Relaxed structures from a DFT study of Rh(CH2CHCH2)(CH2CCH2) adsorbed on Si-terminated MnP-type RhSi(011) (axes b < a < c)

They can include metastable forms and reference structures, such as a clean host or a free molecule. Learned potentials proposed many of the starting structures, and made any amorphous part.

A slab (C6H9Rh49Si48), relaxed in rev-vdW-DF2 with the first 48 atoms held:
112
Lattice="13.2151 0 0 -5.5688 11.9845 0 0 0 25" pbc="T T F"
Si 12.645 1.027 6
Si 5.431 1.414 6
Si 7.949 4.023 6
Si 0.735 4.41 6
Si 3.253 7.019 6
Si 9.255 7.406 6
Si -1.443 10.016 6
Si 4.559 10.403 6
Rh 10.353 0.718 6.726
Rh 1.421 2.201 6.726
Rh 5.657 3.714 6.726
Rh 9.94 5.197 6.726
Rh 0.961 6.71 6.726
Rh 5.244 8.194 6.726
Rh -3.735 9.707 6.726
Rh 0.548 11.19 6.726
Rh 3.475 0.243 6.992
Rh 7.711 1.756 6.992
Rh -1.221 3.239 6.992
Rh 3.015 4.752 6.992
Rh 7.298 6.235 6.992
Rh -1.681 7.748 6.992
Rh 2.602 9.231 6.992
Rh 6.838 10.744 6.992
Si 3.701 2.543 7.718
Si 9.702 2.93 7.718
Si -0.995 5.539 7.718
Si 5.006 5.926 7.718
Si 7.524 8.535 7.718
Si 0.31 8.922 7.718
Si 2.828 11.531 7.718
Si -4.386 11.918 7.718
Si 0.161 2.173 8.795
Si 6.162 2.559 8.795
Si 8.68 5.169 8.795
Si 1.466 5.556 8.795
Si 3.984 8.165 8.795
Si -3.23 8.552 8.795
Si -0.712 11.161 8.795
Si 5.289 11.548 8.795
Rh 6.848 0.35 9.521
Rh 11.084 1.863 9.521
Rh 2.152 3.346 9.521
Rh 6.388 4.859 9.521
Rh -2.544 6.343 9.521
Rh 1.692 7.856 9.521
Rh 5.975 9.339 9.521
Rh -3.004 10.852 9.521
Rh 8.435 2.928 9.732
Rh -0.458 4.395 9.7
Rh 3.742 5.918 9.736
Rh 8.05 7.385 9.729
Rh -0.953 8.905 9.736
Rh 3.352 10.389 9.737
Rh 7.564 11.911 9.732
Rh 4.234 1.413 9.752
Si 10.482 4.085 10.424
Si 9.119 0.717 10.515
Si 1.925 1.086 10.468
Si 4.397 3.719 10.495
Si -0.275 6.689 10.504
Si 5.747 7.082 10.479
Si 8.248 9.697 10.472
Si 1.057 10.065 10.481
Si 6.947 3.731 11.577
Si 5.621 0.422 11.66
Si 11.66 0.805 11.709
Si 0.906 3.462 11.661
Si 9.481 6.382 11.681
Si 2.279 6.755 11.688
Si 4.726 9.442 11.673
Si -2.381 9.749 11.663
Rh 3.303 0.153 12.242
Rh -1.412 3.163 12.154
Rh 7.149 6.138 12.206
Rh 6.826 10.555 12.249
Rh 7.668 1.532 12.323
Rh 3.02 4.557 12.298
Rh -1.703 7.538 12.26
Rh 2.425 9.134 12.252
Rh 9.134 4.026 12.392
Rh 0.699 1.157 12.479
Rh 5.02 2.592 12.491
Rh 0.277 5.604 12.52
Rh 4.523 7.136 12.493
Rh 8.837 8.605 12.473
Rh -0.165 10.133 12.497
Rh 4.139 11.623 12.506
Si 2.696 2.327 13.045
Si 6.535 8.3 13.01
Si -4.162 10.919 13.017
Si 5.242 4.961 13.134
Si 0.508 7.907 13.067
Si 1.834 11.305 13.092
Si 9.99 1.947 13.276
Si -2.053 5.245 13.286
Rh 7.057 3.8 14.158
C 9.222 3.993 14.514
C 10.05 5.166 14.919
H 9.504 6.122 14.883
C 9.739 2.664 15.041
H 5.439 1.795 15.439
H 8.978 2.046 15.536
C 6.219 2.507 15.717
H 10.627 2.754 15.689
H 4.841 4.197 15.828
C 5.876 3.863 15.95
H 10.588 5.061 15.876
C 6.927 4.808 16.099
H 6.691 5.874 16.098
H 7.093 2.073 16.208
H 7.836 4.529 16.634

A slab (C6H9Rh49Si48), relaxed in rev-vdW-DF2 with the first 48 atoms held:
112
Lattice="13.2151 0 0 -5.5688 11.9845 0 0 0 25" pbc="T T F"
Si 12.645 1.027 6
Si 5.431 1.414 6
Si 7.949 4.023 6
Si 0.735 4.41 6
Si 3.253 7.019 6
Si 9.255 7.406 6
Si -1.443 10.016 6
Si 4.559 10.403 6
Rh 10.353 0.718 6.726
Rh 1.421 2.201 6.726
Rh 5.657 3.714 6.726
Rh 9.94 5.197 6.726
Rh 0.961 6.71 6.726
Rh 5.244 8.194 6.726
Rh -3.735 9.707 6.726
Rh 0.548 11.19 6.726
Rh 3.475 0.243 6.992
Rh 7.711 1.756 6.992
Rh -1.221 3.239 6.992
Rh 3.015 4.752 6.992
Rh 7.298 6.235 6.992
Rh -1.681 7.748 6.992
Rh 2.602 9.231 6.992
Rh 6.838 10.744 6.992
Si 3.701 2.543 7.718
Si 9.702 2.93 7.718
Si -0.995 5.539 7.718
Si 5.006 5.926 7.718
Si 7.524 8.535 7.718
Si 0.31 8.922 7.718
Si 2.828 11.531 7.718
Si -4.386 11.918 7.718
Si 0.161 2.173 8.795
Si 6.162 2.559 8.795
Si 8.68 5.169 8.795
Si 1.466 5.556 8.795
Si 3.984 8.165 8.795
Si -3.23 8.552 8.795
Si -0.712 11.161 8.795
Si 5.289 11.548 8.795
Rh 6.848 0.35 9.521
Rh 11.084 1.863 9.521
Rh 2.152 3.346 9.521
Rh 6.388 4.859 9.521
Rh -2.544 6.343 9.521
Rh 1.692 7.856 9.521
Rh 5.975 9.339 9.521
Rh -3.004 10.852 9.521
Rh 4.225 1.4 9.736
Rh 8.436 2.922 9.732
Rh 3.74 5.926 9.732
Rh 8.062 7.391 9.699
Rh -0.954 8.913 9.737
Rh 3.354 10.382 9.733
Rh 7.566 11.902 9.737
Rh -0.462 4.411 9.755
Si 5.788 7.081 10.421
Si 9.12 0.71 10.472
Si 1.929 1.077 10.481
Si 4.428 3.712 10.509
Si 10.444 4.083 10.468
Si -0.3 6.714 10.502
Si 8.244 9.685 10.505
Si 1.051 10.077 10.48
Si 2.244 6.725 11.569
Si 5.599 0.453 11.674
Si 11.706 0.762 11.663
Si 0.918 3.421 11.662
Si 6.963 3.8 11.708
Si 9.424 6.459 11.661
Si 4.785 9.383 11.68
Si -2.418 9.751 11.687
Rh 7.697 1.566 12.25
Rh -1.396 3.151 12.243
Rh 7.104 6.16 12.155
Rh 2.453 9.127 12.207
Rh 3.297 0.146 12.252
Rh 2.967 4.527 12.305
Rh -1.68 7.553 12.301
Rh 6.815 10.535 12.263
Rh 4.438 7.027 12.383
Rh 0.706 1.146 12.496
Rh 5.009 2.636 12.502
Rh 9.215 4.153 12.478
Rh 0.325 5.593 12.506
Rh 8.795 8.601 12.522
Rh -0.175 10.131 12.491
Rh 4.14 11.602 12.474
Si 9.924 1.931 13.018
Si -2.006 5.324 13.047
Si 1.84 11.291 13.008
Si 2.705 2.318 13.088
Si -4.187 10.905 13.068
Si 0.532 7.963 13.152
Si 5.29 4.944 13.266
Si 6.466 8.241 13.289
Rh 2.375 6.822 14.15
C 4.523 7.003 14.508
C 5.355 8.166 14.926
H 4.82 9.128 14.891
C 5.016 5.658 15.027
H 4.233 5.041 15.492
H 0.247 5.897 15.562
C 1.308 5.702 15.734
H 5.889 5.728 15.699
H 0.891 8.44 15.826
H 1.573 4.651 15.864
C 1.914 8.064 15.914
H 5.893 8.051 15.881
H 2.66 8.818 16.175
C 2.144 6.708 16.273
H 3.07 6.437 16.784

A slab (C6H9Rh49Si48), relaxed in rev-vdW-DF2 with the first 48 atoms held:
112
Lattice="13.2151 0 0 -5.5688 11.9845 0 0 0 25" pbc="T T F"
Si 12.645 1.027 6
Si 5.431 1.414 6
Si 7.949 4.023 6
Si 0.735 4.41 6
Si 3.253 7.019 6
Si 9.255 7.406 6
Si -1.443 10.016 6
Si 4.559 10.403 6
Rh 10.353 0.718 6.726
Rh 1.421 2.201 6.726
Rh 5.657 3.714 6.726
Rh 9.94 5.197 6.726
Rh 0.961 6.71 6.726
Rh 5.244 8.194 6.726
Rh -3.735 9.707 6.726
Rh 0.548 11.19 6.726
Rh 3.475 0.243 6.992
Rh 7.711 1.756 6.992
Rh -1.221 3.239 6.992
Rh 3.015 4.752 6.992
Rh 7.298 6.235 6.992
Rh -1.681 7.748 6.992
Rh 2.602 9.231 6.992
Rh 6.838 10.744 6.992
Si 3.701 2.543 7.718
Si 9.702 2.93 7.718
Si -0.995 5.539 7.718
Si 5.006 5.926 7.718
Si 7.524 8.535 7.718
Si 0.31 8.922 7.718
Si 2.828 11.531 7.718
Si -4.386 11.918 7.718
Si 0.161 2.173 8.795
Si 6.162 2.559 8.795
Si 8.68 5.169 8.795
Si 1.466 5.556 8.795
Si 3.984 8.165 8.795
Si -3.23 8.552 8.795
Si -0.712 11.161 8.795
Si 5.289 11.548 8.795
Rh 6.848 0.35 9.521
Rh 11.084 1.863 9.521
Rh 2.152 3.346 9.521
Rh 6.388 4.859 9.521
Rh -2.544 6.343 9.521
Rh 1.692 7.856 9.521
Rh 5.975 9.339 9.521
Rh -3.004 10.852 9.521
Rh 4.226 1.393 9.737
Rh 8.445 2.923 9.736
Rh -0.462 4.391 9.733
Rh 3.742 5.919 9.732
Rh 8.051 7.384 9.732
Rh -0.954 8.928 9.699
Rh 3.346 10.379 9.737
Rh 7.582 11.927 9.755
Si -0.277 6.735 10.421
Si 9.12 0.706 10.481
Si 1.955 1.059 10.502
Si 4.436 3.702 10.479
Si 10.456 4.081 10.51
Si 5.757 7.071 10.473
Si 8.257 9.694 10.468
Si 1.05 10.059 10.505
Si 0.894 3.372 11.57
Si 5.603 0.418 11.687
Si 11.673 0.777 11.662
Si 7.008 3.771 11.674
Si 9.468 6.418 11.708
Si 2.233 6.796 11.68
Si 4.714 9.44 11.663
Si -2.373 9.77 11.661
Rh 2.985 4.574 12.205
Rh -1.668 7.541 12.155
Rh 6.833 10.549 12.243
Rh 3.298 0.162 12.301
Rh 7.699 1.554 12.252
Rh -1.403 3.101 12.307
Rh 7.132 6.142 12.25
Rh 2.423 9.123 12.262
Rh 0.244 5.488 12.383
Rh 0.677 1.155 12.508
Rh 5.002 2.613 12.49
Rh 9.236 4.156 12.503
Rh 4.518 7.146 12.474
Rh 8.839 8.609 12.478
Rh -0.165 10.103 12.521
Rh 4.128 11.61 12.496
Si 5.205 4.929 13.008
Si 6.526 8.316 13.018
Si -4.154 10.912 13.047
Si 9.919 1.932 13.089
Si 1.826 11.284 13.068
Si 2.74 2.34 13.151
Si -2.004 5.383 13.268
Si 0.489 7.84 13.287
Rh 0.935 3.535 14.151
C 0.187 5.557 14.508
H 1.986 6.727 14.892
C 0.888 6.804 14.925
C -1.239 5.433 15.028
H -1.465 4.459 15.488
H 1.043 1.222 15.576
C 0.405 2.092 15.748
H -1.545 6.249 15.705
H 3.05 2.92 15.814
H -0.655 1.873 15.887
C 2.263 3.674 15.905
H 0.554 7.244 15.88
H 2.615 4.676 16.157
C 0.947 3.288 16.275
H 0.3 4.004 16.787

A slab (C6H9Rh49Si48), relaxed in rev-vdW-DF2 with the first 48 atoms held:
112
Lattice="13.2151 0 0 -5.5688 11.9845 0 0 0 25" pbc="T T F"
Si 12.645 1.027 6
Si 5.431 1.414 6
Si 7.949 4.023 6
Si 0.735 4.41 6
Si 3.253 7.019 6
Si 9.255 7.406 6
Si -1.443 10.016 6
Si 4.559 10.403 6
Rh 10.353 0.718 6.726
Rh 1.421 2.201 6.726
Rh 5.657 3.714 6.726
Rh 9.94 5.197 6.726
Rh 0.961 6.71 6.726
Rh 5.244 8.194 6.726
Rh -3.735 9.707 6.726
Rh 0.548 11.19 6.726
Rh 3.475 0.243 6.992
Rh 7.711 1.756 6.992
Rh -1.221 3.239 6.992
Rh 3.015 4.752 6.992
Rh 7.298 6.235 6.992
Rh -1.681 7.748 6.992
Rh 2.602 9.231 6.992
Rh 6.838 10.744 6.992
Si 3.701 2.543 7.718
Si 9.702 2.93 7.718
Si -0.995 5.539 7.718
Si 5.006 5.926 7.718
Si 7.524 8.535 7.718
Si 0.31 8.922 7.718
Si 2.828 11.531 7.718
Si -4.386 11.918 7.718
Si 0.161 2.173 8.795
Si 6.162 2.559 8.795
Si 8.68 5.169 8.795
Si 1.466 5.556 8.795
Si 3.984 8.165 8.795
Si -3.23 8.552 8.795
Si -0.712 11.161 8.795
Si 5.289 11.548 8.795
Rh 6.848 0.35 9.521
Rh 11.084 1.863 9.521
Rh 2.152 3.346 9.521
Rh 6.388 4.859 9.521
Rh -2.544 6.343 9.521
Rh 1.692 7.856 9.521
Rh 5.975 9.339 9.521
Rh -3.004 10.852 9.521
Rh 4.225 1.403 9.737
Rh 8.438 2.921 9.735
Rh 8.056 7.392 9.711
Rh -0.952 8.914 9.729
Rh 7.569 11.904 9.745
Rh -0.458 4.417 9.77
Rh 3.756 5.933 9.765
Rh 3.345 10.382 9.756
Si 5.773 7.077 10.439
Si 9.118 0.716 10.48
Si 1.932 1.08 10.476
Si 4.425 3.705 10.528
Si 10.445 4.081 10.472
Si -0.292 6.725 10.483
Si 8.251 9.693 10.48
Si 1.048 10.075 10.491
Si 0.929 3.412 11.645
Si 2.268 6.739 11.562
Si 5.617 0.461 11.666
Si 11.705 0.771 11.667
Si 6.961 3.789 11.706
Si 9.429 6.439 11.655
Si 4.726 9.425 11.655
Si -2.392 9.763 11.66
Rh 7.112 6.148 12.177
Rh 3.312 0.154 12.251
Rh 7.705 1.571 12.275
Rh -1.387 3.154 12.253
Rh 2.989 4.531 12.328
Rh -1.678 7.554 12.279
Rh 2.428 9.102 12.269
Rh 6.811 10.522 12.28
Rh 0.712 1.147 12.502
Rh 5.019 2.628 12.528
Rh 9.217 4.151 12.485
Rh 0.345 5.592 12.472
Rh 4.452 7.044 12.522
Rh 8.838 8.615 12.492
Rh -0.174 10.146 12.501
Rh 4.137 11.611 12.487
Si 9.934 1.94 13.035
Si -1.998 5.329 13.048
Si 6.542 8.265 13.01
Si -4.16 10.918 13.039
Si 1.833 11.309 13.041
Si 2.723 2.306 13.07
Si 0.473 7.98 13.167
Si 5.288 4.9 13.33
Rh 2.261 6.81 14.189
C 4.43 6.946 14.576
H 0.768 4.534 14.866
H 3.791 8.995 14.913
C 5.124 5.699 15.085
C 3.852 7.982 15.315
C 1.672 4.907 15.356
H -0.277 6.863 15.445
H 6.101 5.932 15.542
H 2.439 4.159 15.557
H 4.521 5.133 15.815
C 0.726 7.138 15.782
C 1.644 6.094 16.109
H 0.788 8.081 16.329
H 3.772 7.898 16.406
H 2.415 6.268 16.864
